Relaxed point defects in GeO2 (P42/mnm)

Each is one defect in a periodic cell, named by the atoms that it adds and removes. Nearby atoms may have rearranged, and its site needn't be the most stable one. Unless it was free, the lattice is the bulk crystal's, which may come from another functional.

Mn in place of one Ge atom (Ge31MnO64, atomic moments summing to 2.9 μB), loosely relaxed in HSE06:
96
Lattice="0 8.821 -5.7402 8.821 0 -5.7402 -8.821 0 -5.7402" pbc="T T T"
O 0.853 7.968 -15.789
O -1.349 7.473 -14.352
O 0.855 3.554 -12.917
O -0.857 5.269 -12.917
Ge -2.206 6.616 -12.916
Ge 2.203 6.618 -12.918
O -3.554 7.965 -12.917
O 0.855 7.966 -12.916
O 5.267 7.967 -12.917
O -1.351 3.065 -11.482
Ge -0.001 4.411 -11.482
O -3.063 5.759 -11.482
O 1.349 5.76 -11.482
O -5.758 7.472 -11.482
O -1.349 7.473 -11.482
O 3.061 7.473 -11.482
Ge 2.201 2.202 -10.05
O -0.854 0.855 -10.048
Ge -2.204 2.205 -10.048
O -3.554 3.554 -10.046
O 0.854 3.554 -10.046
O 5.266 3.555 -10.047
O -5.268 5.269 -10.047
O -0.857 5.269 -10.046
O 3.554 5.268 -10.047
Ge -6.618 6.618 -10.048
Ge -2.206 6.616 -10.048
Ge 2.203 6.618 -10.046
Ge 6.619 6.621 -10.05
O -3.554 7.965 -10.046
O 0.855 7.966 -10.047
O 5.267 7.967 -10.046
Ge -0.001 0.001 -8.613
O -3.062 1.349 -8.613
O 1.348 1.349 -8.613
O -5.762 3.061 -8.61
O -1.349 3.062 -8.613
O 3.059 3.061 -8.615
Ge -4.411 4.412 -8.612
Ge -0.001 4.412 -8.611
Ge 4.41 4.412 -8.611
O -7.474 5.761 -8.613
O -3.061 5.762 -8.609
O 1.348 5.76 -8.611
O 5.76 5.762 -8.614
O -5.761 7.474 -8.612
O -1.349 7.474 -8.611
O 3.061 7.474 -8.611
O -5.268 0.856 -7.177
O -0.857 0.857 -7.176
O 3.553 0.858 -7.177
Ge -6.62 2.202 -7.174
Ge -2.204 2.205 -7.178
Ge 2.205 2.207 -7.176
Ge 6.616 2.205 -7.176
O -3.555 3.555 -7.176
O 0.856 3.554 -7.177
O 5.267 3.554 -7.177
O -5.268 5.268 -7.176
O -0.855 5.269 -7.177
O 3.553 5.269 -7.177
Ge -2.202 6.621 -7.174
Ge 2.203 6.618 -7.176
O 0.853 7.968 -7.175
Ge -4.411 0.001 -5.741
Ge -0.001 0.001 -5.742
Ge 4.41 0.001 -5.742
O -7.48 1.342 -5.742
O 1.348 1.349 -5.742
O -3.062 1.35 -5.742
O 5.756 1.352 -5.742
O -5.762 3.061 -5.742
O -1.35 3.063 -5.742
O 3.062 3.064 -5.742
Ge -4.411 4.412 -5.742
Ge -0.001 4.412 -5.742
Ge 4.41 4.412 -5.742
O -3.06 5.763 -5.742
O 1.35 5.758 -5.742
O -1.342 7.481 -5.741
O -5.268 0.857 -4.306
O -0.857 0.857 -4.307
O 3.553 0.858 -4.306
Ge -2.204 2.205 -4.306
Ge 2.205 2.206 -4.308
O 0.856 3.554 -4.306
O -0.856 5.269 -4.306
Ge -4.411 0.001 -2.872
Ge -0.001 0.001 -2.87
Ge 4.41 0.001 -2.871
O -3.062 1.349 -2.871
O 1.348 1.35 -2.871
O -1.348 3.062 -2.871
Ge -0.001 4.411 -2.872
O -0.855 0.855 -1.435
Mn -0.001 0.001 -0.002

Mn in place of one Ge atom (Ge31MnO64, charge -1, atomic moments summing to 3.9 μB), relaxed in HSE06:
96
Lattice="0 8.821 -5.7402 8.821 0 -5.7402 -8.821 0 -5.7402" pbc="T T T"
O 0.865 7.956 -15.754
O -1.358 7.464 -14.355
O 0.861 3.571 -12.921
O -0.86 5.269 -12.915
Ge -2.203 6.619 -12.918
Ge 2.204 6.617 -12.919
O -3.553 7.963 -12.915
O 0.855 7.966 -12.915
O 5.251 7.961 -12.922
O -1.348 3.063 -11.481
Ge -0.001 4.408 -11.482
O -3.062 5.76 -11.482
O 1.347 5.761 -11.483
O -5.76 7.474 -11.483
O -1.349 7.474 -11.482
O 3.06 7.475 -11.483
Ge 2.222 2.224 -10.058
O -5.271 5.272 -10.05
Ge 6.597 6.599 -10.058
O 0.857 7.965 -10.051
O -0.872 0.873 -10.006
Ge -2.191 2.191 -10.04
O -3.552 3.552 -10.049
O 0.859 3.569 -10.042
O 5.271 3.551 -10.035
O -0.86 5.269 -10.049
O 3.55 5.271 -10.037
Ge -6.632 6.633 -10.043
Ge -2.203 6.619 -10.046
Ge 2.206 6.616 -10.046
O -3.554 7.962 -10.048
O 5.252 7.962 -10.042
Ge -0.003 0.003 -8.622
O -3.073 1.354 -8.606
O 1.357 1.358 -8.615
O 5.752 1.351 -8.614
O -5.756 3.067 -8.616
O -1.353 3.073 -8.606
O 3.065 3.067 -8.608
O 7.47 3.07 -8.614
Ge -4.412 4.412 -8.615
Ge -0.001 4.412 -8.611
Ge 4.41 4.411 -8.608
O 1.352 5.75 -8.618
O -7.472 5.754 -8.609
O -3.066 5.756 -8.616
O 5.755 5.756 -8.608
O -5.753 7.472 -8.609
O -1.359 7.464 -8.609
O 3.072 7.47 -8.617
Ge 0.001 8.82 -8.602
O -5.253 0.862 -7.181
O -0.858 0.858 -7.172
O 3.553 0.861 -7.175
Ge -6.599 2.224 -7.166
Ge -2.207 2.207 -7.177
Ge 2.202 2.204 -7.179
Ge 6.631 2.191 -7.18
O -3.551 3.551 -7.187
O 0.859 3.554 -7.175
O 5.27 3.551 -7.174
O -5.272 5.273 -7.188
O -0.861 5.254 -7.181
O 3.55 5.271 -7.174
Ge -2.223 6.599 -7.166
Ge 2.19 6.631 -7.184
O 0.871 7.95 -7.218
Ge -4.415 0.001 -5.742
Ge -0.001 0.001 -5.741
Ge 4.414 0.001 -5.742
O -3.061 1.348 -5.741
O 1.348 1.349 -5.742
O 5.759 1.349 -5.741
O -7.391 1.431 -5.742
O -5.718 3.105 -5.742
O -1.348 3.062 -5.741
O 3.061 3.062 -5.742
Ge -4.411 4.412 -5.742
Ge -0.001 4.415 -5.742
Ge 4.41 4.412 -5.742
O -3.105 5.718 -5.742
O 1.347 5.761 -5.742
O -1.431 7.392 -5.742
O -5.252 0.862 -4.302
O -0.856 0.857 -4.309
O 3.553 0.861 -4.309
Ge -2.206 2.206 -4.305
Ge 2.202 2.204 -4.305
O 0.859 3.554 -4.308
O -0.862 5.252 -4.302
Ge -4.411 0.001 -2.872
Ge 4.41 0.001 -2.871
O 1.357 1.359 -2.868
Ge -0.001 4.411 -2.872
O -0.867 0.867 -1.47
Mn -0.001 0.001 -0.002

Mn in place of one Ge atom (Ge31MnO64, charge +1, atomic moments summing to 3.9 μB), relaxed in HSE06:
96
Lattice="0 8.821 -5.7402 8.821 0 -5.7402 -8.821 0 -5.7402" pbc="T T T"
O 0.854 7.967 -15.788
O 1.346 5.762 -14.353
O -1.347 7.476 -14.353
O 0.855 3.554 -12.915
O -0.857 5.269 -12.918
Ge -2.206 6.616 -12.916
Ge 2.204 6.618 -12.917
O -3.554 7.965 -12.918
O 0.857 7.964 -12.916
O 5.267 7.966 -12.915
O -1.351 3.066 -11.482
Ge -0.002 4.413 -11.481
O -3.063 5.759 -11.482
O 1.348 5.759 -11.482
O -5.757 7.471 -11.482
O -1.349 7.474 -11.482
O 3.062 7.474 -11.482
O -0.856 0.856 -10.048
Ge -2.208 2.208 -10.048
Ge 2.203 2.204 -10.044
O -3.555 3.555 -10.046
O 0.855 3.553 -10.048
O 5.266 3.555 -10.048
O -5.267 5.268 -10.046
O -0.857 5.269 -10.045
O 3.554 5.268 -10.048
Ge -6.615 6.615 -10.049
Ge -2.206 6.616 -10.049
Ge 2.204 6.617 -10.048
Ge 6.617 6.619 -10.044
O -3.554 7.965 -10.046
O 0.857 7.964 -10.048
O 5.268 7.966 -10.048
Ge -0.001 0.001 -8.61
O -3.06 1.348 -8.613
O 1.346 1.347 -8.613
O -5.761 3.062 -8.613
O -1.348 3.061 -8.613
O 3.061 3.062 -8.611
Ge -4.411 4.412 -8.611
Ge -0.001 4.411 -8.612
Ge 4.41 4.411 -8.612
O -3.062 5.761 -8.613
O 1.347 5.762 -8.611
O 5.759 5.761 -8.611
O -5.762 7.475 -8.613
O -1.347 7.476 -8.611
O 3.059 7.475 -8.611
O -5.269 0.857 -7.176
O -0.858 0.859 -7.176
O 3.553 0.858 -7.178
Ge -6.618 2.204 -7.179
Ge -2.205 2.206 -7.177
Ge 2.205 2.207 -7.175
Ge 6.613 2.208 -7.175
O -3.555 3.555 -7.175
O 0.856 3.554 -7.178
O 5.266 3.555 -7.178
O -5.267 5.268 -7.175
O -0.856 5.27 -7.176
O 3.554 5.268 -7.177
Ge -2.204 6.619 -7.179
Ge 2.206 6.615 -7.176
O 0.854 7.967 -7.176
Ge -4.409 0 -5.742
Ge -0.001 0.001 -5.741
Ge 4.408 0.002 -5.741
O -7.479 1.344 -5.742
O -3.063 1.349 -5.742
O 1.348 1.349 -5.742
O 5.756 1.352 -5.741
O -5.765 3.058 -5.742
O -1.349 3.064 -5.742
O 3.062 3.064 -5.742
Ge -4.411 4.411 -5.742
Ge 0 4.41 -5.742
Ge 4.41 4.411 -5.741
O -3.057 5.765 -5.742
O 1.35 5.757 -5.742
O -1.344 7.479 -5.742
O -5.269 0.857 -4.308
O -0.859 0.859 -4.308
O 3.552 0.858 -4.305
Ge -2.205 2.206 -4.308
Ge 2.205 2.207 -4.308
O 0.856 3.554 -4.305
O -0.857 5.269 -4.308
Ge -4.411 0.001 -2.871
Ge 0 0.001 -2.875
Ge 4.41 0.001 -2.872
O -3.06 1.348 -2.87
O 1.346 1.348 -2.871
O -1.347 3.06 -2.87
Ge -0.001 4.411 -2.872
O -0.855 0.856 -1.436
Mn -0.001 0.001 -0.001
